Relaxed structures from a DFT study of B on C's site at the triple Shockley stacking fault (5,3) on (0001) in SiC (P63mc); 4H polytype

They can include metastable forms, forms that only their symmetry keeps from distorting, and reference structures, such as a clean host or a free molecule. Many lattices were held, and may come from another functional. Learned potentials proposed many of the starting structures, and made any amorphous part.

A periodic cell with the fault and a point defect at one site (1 B, 143 C and 144 Si atoms, charge -1), relaxed in r2SCAN:
288
Lattice="9.2277 -5.3276 0 0 10.6552 0 -1.538 -0.8879 30.1988" pbc="T T T"
Si 4.614 -2.664 0.008
Si 7.69 -2.664 0.008
Si 0 0 0.009
Si 3.076 0 0.008
Si 6.152 0 0.008
Si 1.538 2.664 0.009
Si 4.614 2.664 0.008
Si 7.69 2.664 0.008
Si 0 5.327 0.008
Si 3.076 5.328 0.007
Si 6.152 5.328 0.008
Si 1.538 7.991 0.008
C 4.614 -2.664 1.897
C 7.689 -2.664 1.897
C 0 0 1.897
C 3.076 0 1.897
C 6.152 0 1.895
C 1.538 2.664 1.897
C 4.614 2.664 1.896
C 7.69 2.664 1.897
C 0 5.327 1.897
C 3.076 5.327 1.895
C 6.152 5.328 1.897
C 1.538 7.991 1.897
Si 6.151 -3.552 2.526
Si 1.538 -0.888 2.526
Si 4.614 -0.888 2.526
Si 7.689 -0.888 2.526
Si 0 1.776 2.526
Si 3.076 1.776 2.526
Si 6.152 1.775 2.525
Si 1.539 4.44 2.526
Si 4.613 4.44 2.526
Si 7.69 4.439 2.526
Si 0 7.103 2.526
Si 3.076 7.103 2.526
C 6.151 -3.552 4.406
C 1.538 -0.889 4.406
C 4.615 -0.888 4.405
C 7.688 -0.887 4.405
C -0.001 1.776 4.406
C 3.076 1.776 4.406
C 6.151 1.774 4.405
C 1.539 4.44 4.405
C 4.612 4.44 4.405
C 7.689 4.439 4.406
C 0 7.102 4.406
C 3.076 7.102 4.405
Si 7.689 -4.44 5.044
Si 3.078 -1.778 5.041
Si 6.152 -1.776 5.045
Si 1.538 0.888 5.044
Si 4.613 0.887 5.046
Si 7.689 0.888 5.045
Si 6.149 3.55 5.041
Si 0 3.555 5.042
Si 3.075 3.551 5.046
Si 1.538 6.216 5.045
Si 4.614 6.215 5.045
Si -0.001 8.878 5.044
C 7.689 -4.44 6.927
C 3.081 -1.78 6.922
C 6.153 -1.777 6.932
C 1.537 0.888 6.927
C 4.612 0.886 6.932
C 7.688 0.889 6.932
C 6.145 3.547 6.922
C -0.001 3.558 6.922
C 3.073 3.551 6.932
C 1.538 6.217 6.932
C 4.614 6.213 6.932
C -0.001 8.878 6.927
Si 6.154 -3.554 7.566
Si 1.544 -0.892 7.557
Si 4.614 -0.891 7.564
Si 7.69 -0.887 7.564
Si -0.001 1.783 7.557
Si 3.073 1.774 7.566
Si 6.149 1.775 7.564
Si 1.536 4.441 7.564
Si 4.612 4.437 7.564
Si 7.682 4.435 7.557
Si -0.001 7.106 7.566
Si 3.077 7.104 7.564
C 6.153 -3.553 9.447
C 1.551 -0.896 9.419
C 4.615 -0.89 9.445
C 7.69 -0.886 9.445
C -0.001 1.791 9.419
C 3.073 1.774 9.447
C 6.149 1.774 9.445
C 1.537 4.441 9.445
C 4.611 4.437 9.445
C 7.676 4.431 9.419
C -0.001 7.105 9.447
C 3.078 7.102 9.445
Si 4.616 -2.665 10.079
Si 7.695 -2.666 10.08
Si 0 0 10.055
Si 3.071 -0.004 10.08
Si 6.151 -0.001 10.078
Si 1.532 2.662 10.08
Si 4.612 2.662 10.079
Si 7.688 2.668 10.081
Si -0.001 5.33 10.079
Si 3.075 5.327 10.078
Si 6.155 5.323 10.08
Si 1.539 7.996 10.08
C 4.612 -2.663 11.965
C 7.672 -2.64 11.965
B -0.001 -0.001 11.964
C 3.105 0.003 11.965
C 6.152 -0.001 11.964
C 7.677 2.636 11.966
C 1.555 2.688 11.965
C 4.615 2.664 11.965
C 0 5.325 11.965
C 3.076 5.327 11.965
C 6.122 5.33 11.965
C 1.55 7.964 11.965
Si 7.672 -4.43 12.596
Si 3.071 -1.773 12.584
Si 6.147 -1.77 12.586
Si 1.555 0.897 12.596
Si 4.622 0.888 12.586
Si 7.686 0.88 12.586
Si 0 3.545 12.584
Si 3.08 3.558 12.586
Si 6.157 3.554 12.584
Si 1.541 6.208 12.586
Si 4.605 6.216 12.586
Si 0 8.859 12.596
C 7.672 -4.429 14.505
C 3.073 -1.775 14.48
C 6.147 -1.774 14.482
C 1.556 0.898 14.505
C 4.617 0.891 14.482
C 7.691 0.883 14.482
C 0 3.549 14.479
C 3.08 3.553 14.482
C 6.154 3.553 14.48
C 1.537 6.21 14.482
C 4.61 6.218 14.482
C 0 8.859 14.505
Si 6.147 -3.549 15.11
Si 1.533 -0.885 15.099
Si 4.611 -0.886 15.1
Si 7.689 -0.892 15.1
Si 0 1.77 15.099
Si 3.08 1.778 15.111
Si 6.155 1.777 15.1
Si 1.538 4.436 15.1
Si 4.617 4.441 15.1
Si 7.695 4.443 15.099
Si 0 7.098 15.11
Si 3.072 7.104 15.1
C 6.145 -3.548 17.004
C 1.539 -0.888 16.998
C 4.612 -0.887 16.995
C 7.689 -0.89 16.995
C 0 1.776 16.998
C 3.083 1.78 17.004
C 6.154 1.776 16.995
C 1.538 4.437 16.996
C 4.616 4.441 16.995
C 7.689 4.439 16.998
C 0 7.095 17.004
C 3.074 7.104 16.996
Si 4.61 -2.662 17.624
Si 7.689 -2.665 17.621
Si 0 0 17.62
Si 3.075 0.001 17.621
Si 6.152 0 17.619
Si 1.539 2.662 17.621
Si 4.618 2.665 17.624
Si 7.692 2.663 17.621
Si 0 5.323 17.623
Si 3.076 5.327 17.619
Si 6.153 5.329 17.621
Si 1.536 7.991 17.621
C 4.612 -2.663 19.521
C 7.689 -2.664 19.52
C 0 0 19.519
C 3.076 0 19.52
C 6.152 0 19.518
C 1.538 2.664 19.52
C 4.616 2.665 19.521
C 7.69 2.663 19.52
C 0 5.325 19.521
C 3.076 5.327 19.519
C 6.152 5.328 19.52
C 1.538 7.991 19.52
Si 6.151 -3.552 20.138
Si 1.538 -0.888 20.138
Si 4.613 -0.887 20.138
Si 7.689 -0.889 20.139
Si 0 1.775 20.138
Si 3.077 1.776 20.138
Si 6.153 1.776 20.139
Si 1.538 4.439 20.139
Si 4.614 4.44 20.139
Si 7.69 4.439 20.138
Si 0 7.102 20.138
Si 3.075 7.103 20.139
C 6.151 -3.552 22.029
C 1.537 -0.889 22.029
C 4.613 -0.888 22.029
C 7.689 -0.889 22.03
C -0.001 1.775 22.029
C 3.075 1.775 22.029
C 6.151 1.775 22.03
C 1.538 4.439 22.03
C 4.613 4.439 22.03
C 7.689 4.439 22.029
C -0.001 7.102 22.029
C 3.075 7.103 22.03
Si 7.689 -4.44 22.652
Si 3.075 -1.776 22.652
Si 6.151 -1.776 22.652
Si 1.537 0.887 22.652
Si 4.613 0.887 22.652
Si 7.689 0.887 22.652
Si -0.001 3.551 22.652
Si 3.075 3.551 22.652
Si 6.151 3.551 22.652
Si 1.537 6.215 22.652
Si 4.613 6.215 22.652
Si -0.001 8.879 22.652
C 7.689 -4.44 24.541
C 3.075 -1.776 24.541
C 6.151 -1.776 24.541
C 1.537 0.887 24.541
C 4.613 0.887 24.541
C 7.689 0.887 24.541
C -0.001 3.551 24.541
C 3.075 3.551 24.541
C 6.151 3.551 24.541
C 1.537 6.215 24.541
C 4.613 6.215 24.541
C -0.001 8.879 24.541
Si 4.613 -2.664 25.171
Si 7.689 -2.664 25.171
Si -0.001 -0.001 25.171
Si 3.075 -0.001 25.171
Si 6.151 0 25.171
Si 1.537 2.663 25.171
Si 4.613 2.663 25.171
Si 7.689 2.663 25.171
Si -0.001 5.327 25.171
Si 3.075 5.327 25.171
Si 6.151 5.327 25.171
Si 1.537 7.991 25.171
C 4.614 -2.664 27.063
C 7.69 -2.664 27.063
C 0 0 27.063
C 3.076 0 27.063
C 6.151 0 27.064
C 1.538 2.664 27.063
C 4.613 2.664 27.063
C 7.689 2.664 27.063
C 0 5.327 27.064
C 3.076 5.327 27.063
C 6.152 5.327 27.064
C 1.538 7.991 27.063
Si 7.689 -4.44 27.689
Si 3.076 -1.776 27.688
Si 6.152 -1.776 27.688
Si 1.538 0.888 27.689
Si 4.613 0.888 27.688
Si 7.689 0.888 27.688
Si 0 3.552 27.688
Si 3.076 3.552 27.688
Si 6.151 3.551 27.689
Si 1.538 6.216 27.688
Si 4.614 6.215 27.688
Si 0 8.879 27.688
C 7.69 -4.44 29.573
C 3.076 -1.776 29.572
C 6.152 -1.776 29.572
C 1.538 0.888 29.573
C 4.614 0.888 29.572
C 7.69 0.888 29.573
C 0 3.552 29.573
C 3.076 3.552 29.572
C 6.152 3.552 29.573
C 1.538 6.216 29.573
C 4.614 6.215 29.573
C 0 8.879 29.573

A periodic cell with the fault and a point defect at one site (1 B, 143 C and 144 Si atoms, charge -1), relaxed in r2SCAN:
288
Lattice="9.2277 -5.3276 0 0 10.6552 0 -1.538 -0.8879 30.1988" pbc="T T T"
Si 7.682 -2.663 0.004
Si 0.007 0.004 0.005
Si 3.077 -0.021 0.013
Si 6.148 0.004 0.004
Si 9.224 0.008 0.004
Si 1.521 2.675 0.013
Si 4.634 2.675 0.014
Si 7.7 2.665 0.004
Si 3.078 5.322 0.004
Si 6.158 5.336 0.004
Si 1.535 7.984 0.004
Si 4.62 7.984 0.004
C 4.616 -2.667 1.904
C 7.687 -2.661 1.904
C 0.005 0.003 1.906
C 3.078 -0.02 1.926
C 6.15 0.003 1.905
C 1.522 2.675 1.926
C 4.634 2.676 1.926
C 7.696 2.667 1.904
C -0.002 5.332 1.904
C 3.078 5.325 1.905
C 6.158 5.332 1.904
C 1.539 7.987 1.904
Si 6.154 -3.55 2.524
Si 1.543 -0.891 2.527
Si 4.613 -0.891 2.527
Si 7.688 -0.885 2.521
Si 0 1.781 2.528
Si 3.078 1.777 2.501
Si 6.156 1.782 2.527
Si 1.535 4.44 2.527
Si 4.621 4.44 2.527
Si 7.695 4.443 2.521
Si 0.002 7.104 2.524
Si 3.078 7.101 2.521
C 6.153 -3.551 4.418
C 1.536 -0.889 4.421
C 4.619 -0.889 4.421
C 7.692 -0.887 4.416
C -0.002 1.775 4.421
C 3.077 1.777 4.41
C 6.157 1.775 4.421
C 1.539 4.445 4.421
C 4.616 4.445 4.421
C 7.691 4.44 4.416
C 0.001 7.105 4.418
C 3.077 7.105 4.416
Si 7.69 -4.44 5.044
Si 3.077 -1.775 5.042
Si 6.154 -1.775 5.044
Si 1.54 0.889 5.039
Si 4.614 0.89 5.039
Si 7.692 0.888 5.044
Si 0.002 3.552 5.042
Si 3.077 3.551 5.039
Si 6.153 3.552 5.042
Si 1.54 6.218 5.044
Si 4.615 6.218 5.044
Si 0 8.88 5.044
C 7.689 -4.44 6.942
C 3.076 -1.775 6.941
C 6.153 -1.776 6.942
C 1.538 0.888 6.94
C 4.614 0.888 6.94
C 7.691 0.887 6.942
C 0 3.552 6.941
C 3.076 3.552 6.939
C 6.152 3.552 6.94
C 1.538 6.217 6.942
C 4.614 6.217 6.942
C -0.001 8.879 6.942
Si 6.152 -3.552 7.561
Si 1.538 -0.887 7.559
Si 4.615 -0.887 7.559
Si 7.691 -0.888 7.561
Si 0 1.776 7.559
Si 3.076 1.776 7.558
Si 6.152 1.776 7.559
Si 1.539 4.44 7.559
Si 4.614 4.44 7.559
Si 7.689 4.44 7.561
Si 0 7.104 7.561
Si 3.076 7.105 7.561
C 6.151 -3.552 9.452
C 1.537 -0.888 9.451
C 4.614 -0.888 9.451
C 7.69 -0.888 9.452
C 0 1.776 9.451
C 3.076 1.776 9.451
C 6.151 1.776 9.451
C 1.538 4.44 9.451
C 4.613 4.44 9.45
C 7.689 4.44 9.452
C 0 7.104 9.452
C 3.075 7.104 9.451
Si 4.613 -2.663 10.074
Si 7.69 -2.664 10.075
Si 0 0 10.074
Si 3.076 0 10.074
Si 6.152 0 10.074
Si 1.538 2.664 10.074
Si 4.614 2.664 10.074
Si 7.689 2.664 10.074
Si 0 5.328 10.075
Si 3.076 5.328 10.074
Si 6.151 5.327 10.075
Si 1.538 7.992 10.075
C 4.613 -2.664 11.964
C 7.689 -2.664 11.964
C -0.001 0 11.964
C 3.075 0 11.964
C 6.152 0 11.964
C 1.538 2.663 11.964
C 4.613 2.663 11.964
C 7.689 2.664 11.964
C 0 5.327 11.964
C 3.075 5.327 11.964
C 6.151 5.327 11.964
C 1.537 7.992 11.964
Si 7.689 -4.44 12.589
Si 3.075 -1.776 12.589
Si 6.151 -1.776 12.589
Si 1.537 0.888 12.589
Si 4.614 0.888 12.589
Si 7.689 0.888 12.589
Si 0 3.551 12.589
Si 3.075 3.552 12.589
Si 6.151 3.551 12.589
Si 1.537 6.216 12.589
Si 4.613 6.215 12.589
Si -0.001 8.879 12.589
C 7.689 -4.44 14.477
C 3.075 -1.776 14.477
C 6.151 -1.776 14.477
C 1.537 0.888 14.477
C 4.614 0.888 14.477
C 7.689 0.888 14.477
C 0 3.551 14.477
C 3.075 3.551 14.477
C 6.151 3.551 14.477
C 1.537 6.215 14.477
C 4.613 6.215 14.477
C -0.001 8.879 14.477
Si 6.151 -3.552 15.103
Si 1.537 -0.888 15.103
Si 4.613 -0.888 15.103
Si 7.689 -0.888 15.103
Si -0.001 1.776 15.104
Si 3.076 1.775 15.103
Si 6.151 1.776 15.103
Si 1.537 4.439 15.103
Si 4.613 4.439 15.103
Si 7.689 4.439 15.103
Si -0.001 7.103 15.103
Si 3.075 7.103 15.103
C 6.151 -3.552 16.988
C 1.538 -0.888 16.988
C 4.614 -0.888 16.988
C 7.69 -0.888 16.988
C 0 1.776 16.988
C 3.076 1.776 16.988
C 6.152 1.776 16.988
C 1.538 4.439 16.988
C 4.614 4.439 16.988
C 7.69 4.44 16.988
C 0 7.103 16.988
C 3.076 7.103 16.988
Si 4.613 -2.664 17.621
Si 7.689 -2.664 17.622
Si 0 0 17.622
Si 3.076 0 17.622
Si 6.151 0 17.621
Si 1.538 2.663 17.622
Si 4.614 2.664 17.622
Si 7.69 2.664 17.622
Si 0 5.327 17.622
Si 3.076 5.327 17.621
Si 6.152 5.327 17.622
Si 1.538 7.991 17.622
C 4.613 -2.664 19.51
C 7.689 -2.664 19.51
C 0 0 19.51
C 3.076 0 19.51
C 6.151 0 19.51
C 1.538 2.664 19.51
C 4.614 2.664 19.51
C 7.69 2.664 19.51
C 0 5.327 19.51
C 3.076 5.327 19.509
C 6.152 5.328 19.51
C 1.538 7.991 19.51
Si 6.151 -3.552 20.139
Si 1.537 -0.888 20.14
Si 4.614 -0.888 20.14
Si 7.689 -0.888 20.139
Si -0.001 1.775 20.14
Si 3.076 1.776 20.14
Si 6.152 1.776 20.139
Si 1.538 4.439 20.14
Si 4.614 4.44 20.139
Si 7.689 4.439 20.14
Si 0 7.102 20.139
Si 3.075 7.102 20.139
C 6.15 -3.551 22.019
C 1.538 -0.889 22.019
C 4.613 -0.888 22.02
C 7.688 -0.888 22.019
C -0.001 1.776 22.019
C 3.076 1.776 22.019
C 6.153 1.776 22.019
C 1.537 4.439 22.02
C 4.615 4.44 22.019
C 7.689 4.439 22.02
C 0 7.101 22.019
C 3.075 7.102 22.019
Si 7.688 -4.439 22.652
Si 3.075 -1.778 22.652
Si 6.151 -1.776 22.654
Si 1.537 0.887 22.654
Si 4.615 0.889 22.652
Si 7.689 0.888 22.654
Si -0.002 3.552 22.652
Si 3.077 3.552 22.652
Si 6.152 3.552 22.654
Si 1.538 6.215 22.654
Si 4.613 6.215 22.654
Si 0 8.877 22.652
C 7.687 -4.438 24.529
C 3.076 -1.779 24.529
C 6.152 -1.776 24.535
C 1.538 0.888 24.53
C 4.617 0.89 24.529
C 7.69 0.888 24.534
C -0.003 3.554 24.529
C 3.079 3.554 24.529
C 6.152 3.552 24.535
C 1.538 6.215 24.535
C 4.614 6.216 24.534
C 0 8.876 24.528
Si 4.614 -2.664 25.174
Si 7.691 -2.664 25.173
Si -0.005 -0.003 25.166
Si 3.081 -0.003 25.166
Si 6.152 0 25.173
Si 1.539 2.67 25.165
Si 4.613 2.663 25.174
Si 7.691 2.664 25.173
Si 0 5.328 25.173
Si 3.077 5.327 25.173
Si 6.153 5.328 25.173
Si 1.539 7.993 25.173
C -0.011 -0.007 27.035
C 3.09 -0.007 27.035
C 1.539 2.679 27.035
C 4.616 -2.665 27.061
C 7.692 -2.664 27.062
C 6.154 0 27.06
C 4.614 2.664 27.062
C 7.689 2.663 27.06
C 0 5.33 27.06
C 3.077 5.33 27.06
C 6.151 5.328 27.06
C 1.539 7.993 27.062
Si 7.695 -4.442 27.694
Si 3.078 -1.77 27.694
Si 6.154 -1.776 27.691
Si 1.539 0.889 27.673
Si 4.611 0.886 27.694
Si 7.691 0.888 27.691
Si 0.006 3.55 27.694
Si 3.072 3.55 27.694
Si 6.152 3.552 27.691
Si 1.539 6.217 27.691
Si 4.615 6.216 27.692
Si 0 8.885 27.694
C 7.661 -4.437 29.578
C 3.09 -1.803 29.578
C 6.151 -1.774 29.577
B 1.539 0.889 29.58
C 4.646 0.891 29.578
C 7.691 0.889 29.575
C -0.016 3.577 29.577
C 3.095 3.577 29.578
C 6.156 3.554 29.577
C 1.54 6.214 29.577
C 4.615 6.216 29.576
C -0.012 8.853 29.578

A periodic cell with the fault and a point defect at one site (1 B, 143 C and 144 Si atoms, charge -1), relaxed in r2SCAN:
288
Lattice="9.2277 -5.3276 0 0 10.6552 0 -1.538 -0.8879 30.1988" pbc="T T T"
Si 4.618 -2.665 0.011
Si 7.698 -2.663 0.012
Si 3.072 -0.006 0.013
Si 6.153 0.001 0.012
Si 1.531 2.664 0.013
Si 4.611 2.662 0.011
Si 7.687 2.672 0.012
Si 0.001 5.333 0.011
Si 3.077 5.328 0.011
Si 6.157 5.322 0.012
Si 1.542 7.999 0.013
C 4.619 -2.665 1.903
C 7.682 -2.634 1.903
B 0.001 0.001 1.905
C 3.106 -0.005 1.903
C 6.153 0.001 1.903
C 7.671 2.643 1.903
C 1.548 2.693 1.903
C 4.61 2.662 1.903
C 0.001 5.334 1.903
C 3.077 5.328 1.903
C 6.123 5.322 1.903
C 1.559 7.971 1.903
Si 6.161 -3.555 2.518
Si 1.555 -0.896 2.537
Si 4.623 -0.89 2.523
Si 7.689 -0.878 2.523
Si 0.001 1.795 2.537
Si 3.069 1.772 2.519
Si 6.146 1.771 2.523
Si 1.541 4.45 2.523
Si 4.606 4.438 2.523
Si 7.674 4.431 2.536
Si 0.001 7.115 2.519
Si 3.084 7.098 2.523
C 6.155 -3.553 4.414
C 1.557 -0.897 4.443
C 4.619 -0.89 4.418
C 7.692 -0.882 4.418
C 0.001 1.797 4.443
C 3.074 1.775 4.414
C 6.147 1.775 4.417
C 1.537 4.446 4.418
C 4.61 4.437 4.417
C 7.672 4.43 4.442
C 0.001 7.108 4.414
C 3.082 7.103 4.417
Si 7.695 -4.442 5.041
Si 6.157 -1.776 5.041
Si 1.534 0.886 5.041
Si 4.611 0.886 5.041
Si 7.689 0.893 5.041
Si 3.072 3.552 5.041
Si 1.54 6.221 5.041
Si 4.617 6.213 5.041
Si 0 8.886 5.041
Si 3.082 -1.778 5.052
Si 6.147 3.549 5.052
Si 0.001 3.559 5.052
C 7.689 -4.439 6.944
C 6.154 -1.776 6.941
C 1.538 0.889 6.944
C 4.612 0.886 6.941
C 7.688 0.891 6.941
C 6.145 3.548 6.95
C 3.073 3.552 6.941
C 1.539 6.219 6.941
C 4.615 6.214 6.941
C 0 8.88 6.944
C 3.083 -1.78 6.95
C 0 3.561 6.95
Si 6.153 -3.552 7.559
Si 1.54 -0.888 7.559
Si 4.616 -0.889 7.562
Si 7.69 -0.884 7.562
Si 0 1.778 7.559
Si 3.074 1.775 7.56
Si 6.149 1.775 7.562
Si 1.538 4.443 7.562
Si 4.611 4.438 7.562
Si 7.688 4.439 7.558
Si 0 7.106 7.56
Si 3.079 7.102 7.562
C 6.151 -3.551 9.453
C 1.538 -0.888 9.453
C 4.615 -0.888 9.455
C 7.688 -0.886 9.455
C 0 1.777 9.453
C 3.076 1.776 9.453
C 6.151 1.775 9.455
C 1.539 4.441 9.455
C 4.612 4.44 9.455
C 7.689 4.44 9.453
C 0 7.104 9.453
C 3.076 7.102 9.455
Si 4.614 -2.664 10.075
Si 7.69 -2.663 10.074
Si 0 0 10.074
Si 3.076 0 10.074
Si 6.152 0 10.077
Si 1.538 2.664 10.074
Si 4.613 2.664 10.075
Si 7.689 2.664 10.074
Si 0 5.329 10.075
Si 3.076 5.328 10.077
Si 6.152 5.328 10.075
Si 1.538 7.992 10.074
C 4.614 -2.664 11.967
C 7.69 -2.663 11.966
C 0 0 11.966
C 3.076 0 11.966
C 6.152 0 11.968
C 1.538 2.664 11.966
C 4.614 2.664 11.967
C 7.69 2.664 11.966
C 0 5.328 11.967
C 3.076 5.328 11.968
C 6.152 5.328 11.967
C 1.538 7.991 11.966
Si 7.69 -4.439 12.589
Si 3.076 -1.776 12.589
Si 6.152 -1.776 12.59
Si 1.538 0.888 12.589
Si 4.614 0.888 12.59
Si 7.69 0.888 12.59
Si 0 3.552 12.589
Si 3.076 3.552 12.59
Si 6.152 3.552 12.589
Si 1.538 6.216 12.59
Si 4.614 6.216 12.59
Si 0 8.88 12.589
C 7.69 -4.439 14.479
C 3.076 -1.776 14.479
C 6.152 -1.776 14.48
C 1.538 0.888 14.479
C 4.614 0.888 14.479
C 7.69 0.888 14.479
C 0 3.552 14.479
C 3.076 3.552 14.479
C 6.152 3.552 14.479
C 1.538 6.216 14.479
C 4.615 6.216 14.479
C 0.001 8.88 14.479
Si 6.152 -3.552 15.104
Si 1.538 -0.888 15.103
Si 4.614 -0.888 15.104
Si 7.69 -0.888 15.104
Si 0.001 1.776 15.104
Si 3.076 1.776 15.104
Si 6.152 1.776 15.104
Si 1.538 4.44 15.103
Si 4.614 4.44 15.104
Si 7.69 4.44 15.104
Si 0 7.104 15.104
Si 3.077 7.103 15.104
C 6.153 -3.552 16.991
C 1.539 -0.888 16.99
C 4.615 -0.888 16.99
C 7.691 -0.888 16.99
C 0.001 1.776 16.99
C 3.077 1.776 16.99
C 6.153 1.776 16.99
C 1.539 4.44 16.99
C 4.615 4.44 16.99
C 7.691 4.44 16.99
C 0.001 7.104 16.99
C 3.077 7.104 16.99
Si 4.615 -2.664 17.622
Si 7.691 -2.663 17.622
Si 0.001 0 17.622
Si 3.077 0 17.622
Si 6.153 0 17.622
Si 1.539 2.664 17.622
Si 4.615 2.664 17.622
Si 7.691 2.664 17.622
Si 0.001 5.328 17.622
Si 3.077 5.328 17.622
Si 6.153 5.328 17.622
Si 1.539 7.992 17.622
C 4.615 -2.664 19.512
C 7.691 -2.664 19.512
C 0.001 0 19.512
C 3.077 0 19.512
C 6.153 0 19.512
C 1.539 2.664 19.512
C 4.615 2.664 19.512
C 7.691 2.664 19.512
C 0.001 5.328 19.512
C 3.077 5.328 19.512
C 6.153 5.328 19.512
C 1.539 7.992 19.512
Si 6.152 -3.552 20.139
Si 1.539 -0.888 20.139
Si 4.614 -0.888 20.139
Si 7.69 -0.888 20.139
Si 0.001 1.776 20.139
Si 3.077 1.776 20.139
Si 6.152 1.776 20.139
Si 1.539 4.44 20.139
Si 4.614 4.44 20.139
Si 7.69 4.44 20.139
Si 0.001 7.103 20.139
Si 3.076 7.103 20.139
C 6.152 -3.552 22.022
C 1.538 -0.888 22.022
C 4.614 -0.888 22.02
C 7.69 -0.889 22.021
C 0 1.776 22.022
C 3.076 1.776 22.021
C 6.152 1.775 22.022
C 1.538 4.439 22.02
C 4.614 4.439 22.022
C 7.69 4.439 22.022
C 0 7.103 22.022
C 3.076 7.103 22.021
Si 7.69 -4.44 22.653
Si 3.077 -1.776 22.653
Si 6.151 -1.776 22.653
Si 1.538 0.888 22.653
Si 4.614 0.887 22.652
Si 7.69 0.887 22.653
Si 0.001 3.552 22.653
Si 3.075 3.552 22.653
Si 6.152 3.551 22.653
Si 1.538 6.214 22.652
Si 4.613 6.215 22.653
Si 0 8.879 22.653
C 7.69 -4.439 24.533
C 3.077 -1.776 24.533
C 6.151 -1.775 24.533
C 1.539 0.888 24.533
C 4.613 0.886 24.533
C 7.69 0.887 24.533
C 0.001 3.553 24.533
C 3.075 3.552 24.533
C 6.151 3.551 24.533
C 1.539 6.214 24.532
C 4.613 6.216 24.533
C 0.001 8.879 24.533
Si 4.615 -2.664 25.173
Si 7.69 -2.661 25.169
Si 0.001 0 25.17
Si 3.076 -0.001 25.173
Si 6.152 0.001 25.173
Si 1.538 2.663 25.173
Si 4.611 2.662 25.169
Si 7.69 2.663 25.17
Si 0.001 5.328 25.173
Si 3.077 5.327 25.173
Si 6.152 5.328 25.17
Si 1.541 7.99 25.168
C 7.69 -2.657 27.05
C 4.608 2.661 27.05
C 1.545 7.988 27.05
C 4.616 -2.664 27.06
C 0.001 0 27.054
C 3.075 -0.001 27.06
C 6.152 0.002 27.06
C 1.536 2.663 27.06
C 7.69 2.664 27.053
C 0.001 5.33 27.06
C 3.077 5.326 27.06
C 6.152 5.328 27.053
Si 7.69 -4.433 27.682
Si 3.077 -1.778 27.691
Si 6.154 -1.774 27.691
Si 1.535 0.886 27.693
Si 4.612 0.889 27.691
Si 7.69 0.892 27.693
Si 3.075 3.55 27.691
Si 6.146 3.549 27.682
Si -0.001 3.554 27.691
Si 1.54 6.216 27.691
Si 4.617 6.214 27.693
Si 0.007 8.876 27.682
C 7.69 -4.424 29.543
C 6.139 3.545 29.543
C 0.014 8.873 29.543
C 3.079 -1.777 29.572
C 6.153 -1.772 29.572
C 1.535 0.887 29.575
C 4.611 0.888 29.572
C 7.69 0.893 29.575
C 0 3.556 29.572
C 3.074 3.55 29.572
C 1.542 6.215 29.572
C 4.618 6.214 29.575
Si -1.537 -0.887 30.186
